Relaxed structures: amorphous B56Al44 oxynitride with 39% N

A learned potential made each cell by melting and quenching, and DFT then relaxed it at 0 K.

A cell of the glass, with its volume free (Al19B24N21O33), relaxed in r2SCAN+rVV10:
97
Lattice="10.174 0 0 0 10.174 0 0 0 10.174" pbc="T T T"
O 1.004 6.203 0.012
Al 5.854 1.602 0.196
Al 4.765 8.878 0.172
Al 1.151 2.892 0.395
Al 2.272 5.144 0.605
O 3.671 6.141 0.727
Al 6.971 6.27 0.812
O 8.393 7.467 0.826
O 1.421 1.222 0.914
Al 2.6 10.061 1.002
O 8.036 4.705 1.424
O 5.222 2.613 1.549
N 8.853 9.709 1.478
B 8 8.514 1.682
B 8.132 0.776 1.839
N 1.494 4.066 1.862
N 4.132 9.462 1.895
N 6.77 0.957 2.124
O 9.071 1.785 2.065
Al 0.3 0.471 2.187
O 1.474 9.282 2.173
O 6.819 8.409 2.259
B 6.215 2.3 2.431
B 7.078 4.531 2.415
N 6.235 5.662 2.522
B 0.659 4.29 2.842
Al 5.75 9.698 2.756
O 7.088 3.245 3.017
Al 2.828 9.013 3.335
O 0.488 1.411 3.748
Al 9.083 2.564 3.719
N 9.804 4.28 3.718
B 5.412 5.69 3.714
O 4.651 4.668 4.131
O 3.035 7.472 4.06
B 1.796 1.421 4.356
O 5.2 1.937 4.412
N 2.527 0.199 4.502
B 9.098 5.279 4.532
O 5.673 9.757 4.48
O 5.248 6.847 4.694
O 7.796 5.006 4.842
N 2.333 2.659 4.872
Al 4.089 3.24 4.9
B 5.091 0.701 5.027
B 3.793 6.919 5.006
O 7.95 7.773 5.219
O 8.208 2.31 5.313
N 9.864 6.273 5.291
B 9.187 7.501 5.679
O 8.632 0.053 5.788
B 3.018 0.2 5.923
Al 6.438 7.587 6.009
B 7.883 1.147 6.085
N 4.33 0.542 6.246
Al 7.829 3.885 6.169
O 3.382 6.516 6.224
B 2.32 2.849 6.278
B 0.195 5.409 6.353
O 9.852 8.37 6.573
O 3.531 3.53 6.693
B 9.477 9.679 6.727
O 9.436 4.358 6.787
N 2.023 10.123 6.942
O 6.924 1.193 7.013
N 1.356 5.293 7.109
N 1.357 2.354 7.222
B 2.371 6.322 7.172
B 1.063 0.961 7.268
N 6.683 3.887 7.536
N 6.426 6.423 7.459
N 5.983 8.753 7.58
O 9.988 0.423 7.66
Al 5.366 0.547 7.739
Al 0.523 3.795 7.984
B 6.687 5.208 8.136
N 2.35 7.196 8.296
B 5.938 7.438 8.301
Al 2.152 8.988 8.285
B 6.362 2.856 8.487
Al 3.866 3.579 8.471
N 5.063 2.21 8.724
B 6.849 9.328 8.693
O 8.163 9.072 8.76
O 4.641 5.076 8.974
B 1.341 7.136 9.316
O 7.329 5.302 9.42
O 0.728 8.473 9.442
O 7.199 2.604 9.64
N 9.961 3.421 9.566
O 3.204 9.523 9.621
N 6.002 10.075 9.614
O 2.514 3.692 9.652
N 5.513 7.241 9.764
B 4.534 6.101 9.855
Al 8.351 3.919 10.029
Al 9.271 8.735 10.001

A cell of the glass, with its volume free (Al19B24N21O33), relaxed in r2SCAN+rVV10:
97
Lattice="10.1092 0 0 0 10.1092 0 0 0 10.1092" pbc="T T T"
Al 6.407 0.076 0.024
N 1.38 0.664 0.041
Al 9.628 0.844 0.186
O 4.177 3.68 0.192
O 9.133 2.573 0.264
O 2.409 5.648 0.366
B 4.604 2.355 0.535
O 9.778 4.767 0.484
B 2.17 6.924 0.466
O 0.873 7.487 0.451
N 3.076 8.04 0.495
O 5.183 8.985 0.481
N 6.854 4.803 0.642
Al 9.547 6.53 0.667
B 2.136 1.604 0.787
N 1.501 3.002 1.069
B 10.093 3.384 1.118
N 3.603 1.541 1.244
O 7.145 0.005 1.627
O 9.501 0.156 1.755
B 6.611 4.134 1.935
Al 6.944 6.324 1.932
N 8.488 7.168 1.927
O 5.849 3.008 2.022
Al 4.103 8.257 2.138
B 8.322 9.838 2.226
N 5.272 6.817 2.262
B 3.977 0.821 2.492
O 9.791 3.405 2.545
O 3.422 9.73 2.776
Al 1.472 3.664 2.873
B 5.998 2.131 3.082
N 7.17 4.792 3.082
O 1.539 5.395 3.084
B 8.933 7.661 3.249
O 8.424 9.083 3.442
N 4.994 1.266 3.455
O 0.236 7.381 3.486
B 4.785 6.497 3.554
O 7.246 2.272 3.714
B 0.517 6.06 3.656
O 3.765 7.431 3.885
Al 8.673 3.754 3.975
O 2.12 2.786 4.151
B 6.579 5.038 4.405
O 9.703 5.284 4.44
N 5.237 5.52 4.546
O 8.234 7.207 4.669
B 7.81 1.55 4.796
N 9.079 2.161 5.061
Al 5.201 0.921 5.265
B 2.284 2.077 5.277
Al 8.157 8.992 5.251
B 8.712 5.97 5.402
N 7.091 0.514 5.475
B 10.051 1.219 5.491
N 7.581 4.826 5.484
Al 3.643 8.162 5.493
O 9.68 9.943 5.709
O 3.603 2.058 5.808
O 1.888 8.202 5.823
N 1.315 1.293 5.919
B 4.528 5.607 5.86
O 5.695 2.813 5.958
B 4.366 3.174 6.074
N 4.458 9.651 6.197
N 3.841 4.45 6.412
N 4.452 6.85 6.503
Al 1.189 9.673 6.522
N 9.403 6.377 6.708
Al 7.1 3.714 6.882
Al 1.028 7.104 6.966
O 7.91 8.74 7.044
Al 7.351 0.321 7.346
B 2.712 4.644 7.361
O 2.029 5.814 7.405
B 4.798 9.41 7.542
O 7.354 2.084 7.893
B 8.876 5.909 7.91
B 4.402 7.075 7.893
O 8.324 4.632 8.14
N 0.749 8.694 8.093
O 5.898 9.988 8.229
O 2.398 3.673 8.269
O 5.938 3.767 8.334
Al 9.032 8.495 8.342
N 4.092 8.433 8.376
B 6.268 2.467 8.762
O 4.791 6.211 8.886
O 8.854 6.8 9.063
O 8.402 10.022 9.219
Al 5.359 4.827 9.638
Al 1.634 9.023 9.737
Al 8.307 4.076 9.835
B 4.211 8.437 9.809
N 5.753 1.822 9.878
Al 2.449 4.036 9.953

A cell of the glass, with its volume free (Al19B24N21O33), relaxed in r2SCAN+rVV10:
97
Lattice="9.9117 0 0 0 9.9117 0 0 0 9.9117" pbc="T T T"
N 7.355 0.059 0.085
O 1.926 1.879 0.108
O 4.404 8.818 0.103
O 1.605 9.098 0.202
B 9.07 6.296 0.298
O 4.447 3.54 0.498
Al 6.702 2.753 0.639
B 4.151 7.531 0.656
O 0.408 6.015 0.832
Al 5.684 9.869 0.765
Al 2.127 5.317 0.947
O 5.143 6.701 0.895
O 2.816 7.219 1.042
N 8.66 2.749 1.132
B 1.731 8.186 1.11
O 1.277 3.698 1.16
O 8.238 6.863 1.243
B 2.114 2.558 1.27
N 6.924 4.388 1.428
B 7.783 9.796 1.424
Al 6.602 6.132 1.62
N 5.646 1.659 1.799
B 8.215 4.029 1.837
N 8.961 0.374 2.1
B 9.167 1.753 2.089
O 0.914 8.049 2.205
O 2.866 2.199 2.308
Al 4.363 3.129 2.263
O 3.183 4.851 2.353
N 6.612 9.348 2.376
Al 9.712 6.529 2.662
O 8.969 4.733 2.795
B 6.039 0.738 2.869
O 0.025 2.311 3.157
Al 9.888 9.183 3.236
B 2.684 5.616 3.419
O 6.399 6.439 3.374
N 1.257 5.694 3.713
N 8.831 7.77 3.814
O 5.089 3.69 3.912
Al 0.343 4.052 3.891
Al 6.884 8.135 3.854
B 0.969 1.723 4.078
N 3.687 6.321 4.134
N 1.073 0.338 4.249
Al 5.235 5.439 4.238
N 5.67 0.893 4.253
O 4.758 8.523 4.316
B 3.597 7.683 4.506
B 4.606 9.903 4.564
O 1.497 2.827 4.722
B 2.225 9.607 4.8
O 3.392 0.479 4.933
N 2.365 8.197 4.957
Al 5.742 2.499 5.107
B 8.673 7.714 5.298
Al 1.395 6.654 5.383
N 7.483 2.909 5.585
O 9.574 4.227 5.577
N 7.335 8.167 5.654
B 8.244 4.088 5.969
O 5.311 5.485 6.053
N 9.74 7.277 6.14
B 8.234 1.874 6.268
O 9.555 1.765 6.39
Al 0.943 2.992 6.51
O 2.184 5.37 6.488
N 7.673 5.066 6.839
B 6.455 5.802 6.764
N 5.076 1.846 6.945
B 6.652 8.153 6.919
O 2.603 2.556 7.008
B 6.062 0.668 7.08
O 7.487 0.931 7.069
B 3.431 1.525 7.227
Al 3.814 5.57 7.289
N 5.751 9.248 7.31
B -0.001 7.674 7.511
N 6.698 6.889 7.722
O 3.853 7.198 7.724
N 3.045 0.33 7.872
B 7.858 6.015 7.933
B 5.48 2.87 7.961
O 4.684 4.052 8.085
Al 1.37 5.348 8.109
O 9.161 8.644 8.092
Al 4.129 8.81 8.083
O 0.484 3.8 8.176
O 0.922 7.001 8.268
Al 8.451 0.201 8.552
O 6.458 2.639 8.824
O 9.854 1.195 8.906
Al 1.616 0.474 9.004
O 8.662 5.809 9.01
N 2.848 5.041 9.179
B 3.94 4.184 9.354
Al 0.26 2.803 9.677

A cell of the glass, with its volume free (Al19B24N21O33), relaxed in r2SCAN+rVV10:
97
Lattice="10.2246 0 0 0 10.2246 0 0 0 10.2246" pbc="T T T"
O 8.22 0.747 0.045
O 0.912 2.566 0.123
B 0.595 5.87 0.122
Al 6.295 6.232 0.242
O 5.024 2.494 0.419
O 5.785 0.247 0.736
B 5.896 1.576 1.004
O 8.007 8.367 1.077
Al 10.092 3.949 1.311
O 1.141 5.281 1.294
O 2.418 8.961 1.5
O 3.979 5.738 1.628
Al 8.429 1.421 1.751
O 6.842 2.123 1.822
O 8.604 5.012 1.88
N 6.295 5.861 2.192
B 4.923 5.14 2.352
Al 2.442 5.736 2.401
B 7.433 4.913 2.489
B 1.88 8.46 2.597
N 9.6 2.788 2.656
Al 7.884 8.868 2.731
N 8.843 0.128 2.946
O 6.24 8.284 2.966
B 0.002 10.114 3.124
B 6.234 6.999 3.234
O 2.491 7.328 3.157
N 0.625 8.789 3.241
O 0.923 0.941 3.318
N 4.745 4.055 3.27
B 0.324 2.139 3.531
O 7.178 3.985 3.533
O 2.293 4.401 3.454
B 5.87 3.342 3.785
B 3.406 3.754 3.898
O 8.749 7.762 3.878
B 10.17 7.757 3.99
Al 8.872 3.598 4.358
N 5.679 2.209 4.643
O 6.4 6.627 4.599
O 0.346 2.769 4.807
N 3.265 2.741 4.889
N 0.569 6.831 4.863
B 4.286 1.742 4.956
Al 2.398 7.327 4.973
O 3.672 6.174 5.16
O 4.033 0.435 5.317
Al 8.04 6.977 5.287
N 8.814 5.306 5.421
B 6.593 2.058 5.732
N 7.916 2.782 5.709
B 10.169 5.862 5.716
Al 1.778 2.437 5.902
Al 5.182 6.386 5.883
B 2.861 10.107 5.951
N 2.76 8.671 6.127
O 1.911 0.781 6.396
Al 7.558 4.392 6.594
O 5.841 4.899 6.653
O 7.979 7.855 6.723
O 0.572 5.516 6.88
N 6.503 1.367 6.962
Al 8.342 1.566 7
O 8.793 10.123 7.216
O 1.614 3.543 7.422
B 1.771 5.037 7.378
B 5.762 0.364 7.64
N 5.046 7.183 7.585
Al 3.207 7.654 7.587
B 7.938 8.981 7.563
N 2.828 5.779 7.882
Al 4.621 5.205 8.109
N 6.456 9.358 8.052
N 4.454 0.625 8.18
O 9.589 1.99 8.182
O 8.164 4.353 8.199
B 5.765 8.084 8.408
O 4.218 3.176 8.593
B 3.846 1.835 8.74
Al 0.413 3.251 8.763
B 3.376 10.201 8.892
Al 9.42 0.297 9.012
O 8.564 8.788 8.952
O 2.959 8.867 8.981
B 8.674 5.097 9.167
N 2.762 1.176 9.46
N 5.48 4.845 9.692
N 9.995 4.778 9.702
O 8 6.178 9.739
B 5.006 3.542 9.774
O 5.944 7.856 9.795
N 0.659 0.073 10.01
B 1.453 1.245 10.039
N 0.564 7.238 10.101
Al 9.026 7.606 10.117
Al 6.996 9.51 10.117
Al 1.593 8.774 10.22

A cell of the glass, with its volume free (Al19B25N22O33), relaxed in r2SCAN+rVV10:
99
Lattice="10.2687 0 0 0 10.2687 0 0 0 10.2687" pbc="T T T"
B 2.12 3.746 0.171
O 7.79 7.66 0.538
N 5.395 8.059 0.478
B 1.745 9.432 0.525
B 0.393 7.286 0.59
O 8.456 3.993 0.702
B 3.726 5.772 0.744
B 7.139 0.296 0.822
O 4.849 1.867 1.016
N 3.124 4.478 1.038
O 7.39 1.664 1.056
Al 9.999 4.514 1.165
N 0.781 8.523 1.168
Al 3.086 1.713 1.295
O 9.944 6.327 1.292
B 6.674 8.242 1.365
N 2.553 10.243 1.389
B 4.46 7.922 1.542
N 3.802 6.705 1.84
N 7.083 9.618 1.808
Al 6.149 2.556 2.085
Al 8.361 6.803 2.055
B 2.916 4.238 2.419
O 6.658 7.279 2.531
O 4.393 8.951 2.452
B 3.468 9.923 2.473
O 2.418 2.9 2.698
O 5.91 4.117 2.754
Al 0.182 8.913 2.878
O 9.551 0.221 2.983
N 0.189 3.878 2.969
O 8.438 5.271 3.088
B 3.688 6.345 3.259
B 1.135 2.878 3.367
O 9.175 7.777 3.362
Al 7.636 10.244 3.435
O 3.546 0.556 3.52
O 6.794 1.647 3.507
O 3.082 5.077 3.461
B 9.662 4.816 3.706
B 9.835 1.127 3.995
Al 6.886 4.822 4.009
N 0.908 1.688 4.231
Al 5.955 7.686 4.155
N 4.218 7.106 4.331
N 1.327 9.023 4.331
B 7.599 2.246 4.487
Al 2.235 0.322 4.617
N 6.856 9.196 4.669
N 8.685 1.321 4.844
O 9.919 5.54 4.839
O 7.461 3.467 4.977
Al 8.725 6.992 4.972
N 6.945 6.353 5.174
B 1.372 7.977 5.172
O 1.522 3.803 6.026
N 1.661 6.952 5.964
Al 3.497 7.04 5.975
B 6.916 9.648 5.98
Al 1.167 2.166 6.155
O 9.3 8.066 6.188
B 8.935 0.906 6.27
O 2.365 0.73 6.368
Al 0.766 5.316 6.409
N 8.091 10.134 6.717
O 4.507 5.884 6.826
O 5.777 9.509 6.778
Al 6.3 6.082 6.93
N 10.004 1.485 7.016
O 3.762 8.483 7.238
B 8.81 8.89 7.154
O 9.474 5.303 7.311
B 5.168 8.575 7.508
B 8.524 4.463 7.771
N 7.072 4.68 7.827
Al 2.969 10.098 7.857
O 2.015 5.333 8.066
Al 3.781 5.104 8.225
B 9.561 1.944 8.295
O 4.777 3.689 8.282
N 5.929 7.626 8.344
O 8.962 3.255 8.362
B 6.143 3.702 8.355
O 8.813 8.539 8.449
O 4.182 0.65 8.684
O 6.606 2.584 9.087
B 1.326 8.129 9.067
B 1.207 5.554 9.188
N 1.856 9.339 9.235
Al 7.329 8.563 9.313
O 9.395 1.363 9.49
N 0.824 6.942 9.48
Al 5.426 1.325 9.576
B 5.144 7.196 9.61
N 4.202 6.133 9.696
O 6.751 0.004 9.758
Al 8.211 2.616 9.991
N 0.967 4.507 10.081
O 2.22 2.43 10.255

A cell of the glass, with its volume free (Al19B24N21O33), relaxed in r2SCAN+rVV10:
97
Lattice="10.3838 0 0 0 10.3838 0 0 0 10.3838" pbc="T T T"
O 4.074 2.408 0.198
B 10.134 3.071 0.157
N 8.725 3.572 0.158
O 9.676 9.327 0.225
O 6.807 9.374 0.159
B 6.82 0.345 0.325
B 5.73 6.365 0.327
B 5.388 2.188 0.497
O 1.728 5.218 0.646
O 2.217 0.46 0.73
Al 8.557 5.323 0.675
O 7.116 6.42 0.707
O 0.977 7.446 0.927
O 0.044 2.092 1.021
N 5.802 1.002 1.153
N 5.061 7.376 1.188
B 1.78 6.425 1.273
Al 6.703 8.225 1.498
B 9.561 9.366 1.603
B 3.944 7.04 1.79
Al 1.117 1.052 1.895
N 8.413 8.825 2.232
N 2.822 6.567 2.321
N 9.281 5.571 2.385
O 0.235 9.82 2.406
Al 5.231 0.359 2.736
B 7.661 9.746 3.149
B 9.81 4.677 3.226
Al 8.806 7.172 3.187
N 6.258 9.223 3.222
O 1.24 1.831 3.418
O 2.376 3.921 3.427
B 0.604 8.887 3.535
N 3.64 0.389 3.592
B 1.297 3.157 3.608
O 7.139 6.995 3.587
O 8.058 0.523 3.694
Al 3.04 5.457 3.808
O 5.534 1.707 4.038
O 10.119 7.945 3.96
N 0.004 3.831 4.089
N 1.831 8.957 4.147
B 6.411 7.993 4.175
B 3.03 9.668 4.237
B 4.237 1.301 4.539
O 4.651 5.303 4.535
Al 7.091 1.459 4.891
O 3.73 9.091 5.363
N 2.672 6.156 5.54
O 6.051 7.927 5.457
N 8 2.852 5.722
B 4.045 5.578 5.728
O 3.835 1.534 5.801
Al 9.85 3.238 5.77
Al 2.159 8.047 5.77
N 6.606 0.211 6.172
Al 5.302 9.301 6.181
O 0.377 1.958 6.584
O 0.771 7.185 6.565
B 7.578 3.583 6.76
Al 1.476 5.404 6.829
O 1.738 9.887 6.756
O 10.178 4.641 6.907
B 7.701 10.329 6.873
N 4.387 5.083 7.049
Al 3.131 0.592 7.071
O 2.312 3.656 7.128
Al 0.196 0.249 7.185
O 8.897 7.032 7.264
B 3.7 3.835 7.367
B 10.114 7.598 7.376
N 8.835 10.142 7.51
O 4.447 9.864 7.695
N 7.434 4.358 7.839
Al 8.929 5.46 8.006
O 3.678 7.705 7.955
Al 1.189 2.458 8.232
N 4.465 3.064 8.288
O 0.144 8.389 8.421
Al 3.824 6.087 8.527
B 3.692 8.948 8.452
O 2.008 5.633 8.699
O 0.256 0.954 8.84
N 2.747 1.356 8.783
Al 5.823 4.215 8.766
B 3.772 2.29 9.23
Al 9.146 0.186 9.339
N 0.685 3.647 9.534
O 2.953 9.367 9.502
B 1.439 4.811 9.744
N 5.148 5.648 9.688
O 9.416 6.158 9.703
B 2.563 0.283 9.853
Al 10.304 7.718 9.971
N 7.847 1.175 10.119
B 7.739 2.586 10.346
O 6.352 3.072 10.302
